Relaxed surfaces of WCu2S7 (Cm)

Miller indices refer to the conventional cell with roughly a = 7.6 Å, b = 7.6 Å, c = 16.0 Å, beta = 92.1°. A slab's termination, or an adsorbate's site, needn't be the most stable one. Unless it was free, the lattice is the bulk crystal's, which may come from another functional.

A (001) slab (4 Cu, 14 S and 2 W atoms), relaxed in r2SCAN+D4 with the first 7 atoms held:
20
Lattice="5.4014 0 0 0.0854 5.4007 0 0 0 27.8393" pbc="T T F"
S 2.008 1.976 12.791
S 4.901 4.824 12.801
W 0.712 0.701 14.085
Cu 3.413 0.704 14.097
Cu 0.758 3.402 14.097
S 4.837 2.001 15.373
S 2.077 4.805 15.373
S 0.768 0.756 7.381
S 4.156 1.076 7.64
S 1.141 4.139 7.64
S 3.823 1.459 9.642
S 1.519 3.799 9.642
S 3.539 3.483 9.847
S 2.161 2.127 17.901
S 4.752 4.677 17.902
Cu 3.413 0.702 19.195
Cu 0.756 3.402 19.195
W 3.456 3.402 19.198
S 4.737 2.101 20.478
S 2.175 4.703 20.478

A (001) slab (4 Cu, 14 S and 2 W atoms), relaxed in r2SCAN+D4 with the first 7 atoms held:
20
Lattice="5.4014 0 0 0.0854 5.4007 0 0 0 27.7178" pbc="T T F"
S 0.124 0.122 12.475
S 3.016 2.968 12.474
Cu 4.269 1.545 13.771
Cu 1.612 4.244 13.771
W 4.313 4.246 13.765
S 2.947 0.144 15.048
S 0.19 2.944 15.048
S 0.268 0.263 7.371
S 2.872 2.827 7.371
W 1.57 1.545 8.651
Cu 4.271 1.545 8.68
Cu 1.612 4.246 8.68
S 2.844 0.251 9.949
S 0.296 2.839 9.949
S 0.723 0.712 17.894
S 4.115 1.046 18.183
S 1.11 4.098 18.183
S 3.806 1.441 20.186
S 1.501 3.783 20.186
S 3.52 3.465 20.406

A (11-1) slab (12 Cu, 42 S and 6 W atoms), relaxed in r2SCAN+D4 with the first 32 atoms held:
60
Lattice="5.4014 0 0 -0.7711 16.5652 0 0 0 32.158" pbc="T T F"
S 2.008 4.531 12.198
S -0.058 15.534 12.464
S 3.829 1.398 12.562
S 2.176 12.663 12.705
S 3.338 15.92 12.7
Cu 0.758 6.179 13.208
S 4.755 10.183 13.393
S 2.077 7.791 14.207
Cu 3.498 11.82 14.403
S 3.546 2.114 14.464
S 1.525 2.041 14.812
S 4.901 5.324 14.933
S -0.581 13.433 15.398
S 1.1 0.196 15.639
W 0.798 6.911 15.808
Cu 3.499 6.923 15.807
S 2.245 10.965 16.129
S 4.923 8.506 16.704
Cu 0.841 12.563 16.998
W 3.542 12.558 17.002
S 2.093 6.017 17.39
S 0.799 0.455 17.657
S 3.914 2.883 17.755
S 4.195 0.841 17.892
S 2.261 14.149 17.897
Cu 0.843 7.665 18.401
S 4.84 11.669 18.585
S 2.163 9.277 19.399
Cu 3.583 13.306 19.596
S 3.632 3.6 19.657
S 1.611 3.527 20.004
S 4.987 6.81 20.125
S 3.333 0.739 7.656
Cu 1.372 3.578 8.748
S 2.027 5.77 8.823
S 2.182 1.557 9.007
S 0.407 0.351 9.432
S 4.826 3.585 10.021
S 4.766 11.892 10.227
S 0.155 15.232 10.392
W 0.702 5.308 10.595
Cu 3.425 5.332 10.612
S 2.169 9.512 10.925
S 4.857 6.98 11.384
Cu 0.768 11.068 11.826
W 3.465 11.063 11.777
S -0.199 14.927 20.167
W 0.882 8.409 21.03
Cu 3.585 8.413 20.982
S 1.117 1.989 21.234
S 2.592 12.844 21.598
S -0.408 9.97 21.878
W 3.936 14.601 21.946
Cu 1.247 14.676 21.934
S 2.741 16.473 22.173
S 2.185 7.542 22.561
S 1.229 2.993 23.081
Cu 4.463 16.54 23.64
S -0.134 14.429 23.753
S 0.648 1.747 24.544

A (11-1) slab (12 Cu, 42 S and 6 W atoms), relaxed in r2SCAN+D4 with the first 32 atoms held:
60
Lattice="5.4014 0 0 -0.7711 16.5652 0 0 0 32.158" pbc="T T F"
S 2.008 4.531 12.198
S -0.058 15.534 12.464
S 3.829 1.398 12.562
S 2.176 12.663 12.705
S 3.338 15.92 12.7
Cu 0.758 6.179 13.208
S 4.755 10.183 13.393
S 2.077 7.791 14.207
Cu 3.498 11.82 14.403
S 3.546 2.114 14.464
S 1.525 2.041 14.812
S 4.901 5.324 14.933
S -0.581 13.433 15.398
S 1.1 0.196 15.639
W 0.798 6.911 15.808
Cu 3.499 6.923 15.807
S 2.245 10.965 16.129
S 4.923 8.506 16.704
Cu 0.841 12.563 16.998
W 3.542 12.558 17.002
S 2.093 6.017 17.39
S 0.799 0.455 17.657
S 3.914 2.883 17.755
S 4.195 0.841 17.892
S 2.261 14.149 17.897
Cu 0.843 7.665 18.401
S 4.84 11.669 18.585
S 2.163 9.277 19.399
Cu 3.583 13.306 19.596
S 3.632 3.6 19.657
S 1.611 3.527 20.004
S 4.987 6.81 20.125
S 3.217 0.97 7.428
Cu 1.31 3.564 8.74
S 2.007 5.747 8.819
S 2.161 1.557 8.971
S 0.421 0.266 9.353
S 4.806 3.569 10.046
S 4.761 11.893 10.229
S 0.194 15.209 10.401
W 0.69 5.295 10.599
Cu 3.414 5.328 10.603
S 2.164 9.509 10.936
S 4.851 6.975 11.378
Cu 0.764 11.071 11.822
W 3.463 11.061 11.781
S -0.201 14.93 20.161
W 0.883 8.407 21.029
Cu 3.584 8.412 20.982
S 1.114 2.004 21.25
S 2.594 12.845 21.6
S -0.408 9.966 21.877
W 3.936 14.607 21.943
Cu 1.246 14.675 21.927
S 2.736 16.476 22.159
S 2.187 7.535 22.557
S 1.249 3.007 23.097
Cu 4.457 16.558 23.625
S -0.134 14.446 23.748
S 0.641 1.756 24.547
